Relaxed surfaces of CaTa2O4 (Pbcm)

Miller indices refer to the conventional cell with roughly a = 5.8 Å, b = 5.0 Å, c = 11.2 Å. A slab's termination, or an adsorbate's site, needn't be the most stable one. Unless it was free, the lattice is the bulk crystal's, which may come from another functional.

A (001) slab (4 Ca, 16 O and 8 Ta atoms), relaxed in r2SCAN with the first 14 atoms held:
28
Lattice="5.063 0 0 0 5.8168 0 0 0 25.2925" pbc="T T F"
O 2.185 2.198 10.142
O 4.716 3.619 10.142
O 4.718 0.69 10.207
O 2.187 5.127 10.207
Ca 1.266 1.085 11.833
Ca 3.797 4.732 11.833
O 2.876 0.69 13.459
O 0.347 2.198 13.524
O 2.878 3.619 13.524
O 0.345 5.127 13.459
Ta 4.556 0.738 14.808
Ta 2.042 2.185 14.808
Ta 4.574 3.632 14.808
Ta 2.025 5.079 14.808
O 4.729 0.697 7.703
O 2.172 2.155 7.682
O 4.703 3.662 7.682
O 2.198 5.12 7.703
Ta 3.062 0.758 8.849
Ta 0.469 2.207 8.843
Ta 3 3.61 8.843
Ta 0.53 5.059 8.849
O 2.865 0.704 16.138
O 0.357 2.199 16.118
O 2.889 3.618 16.118
O 0.333 5.113 16.138
Ca 1.49 1.346 17.816
Ca 4.022 4.47 17.816
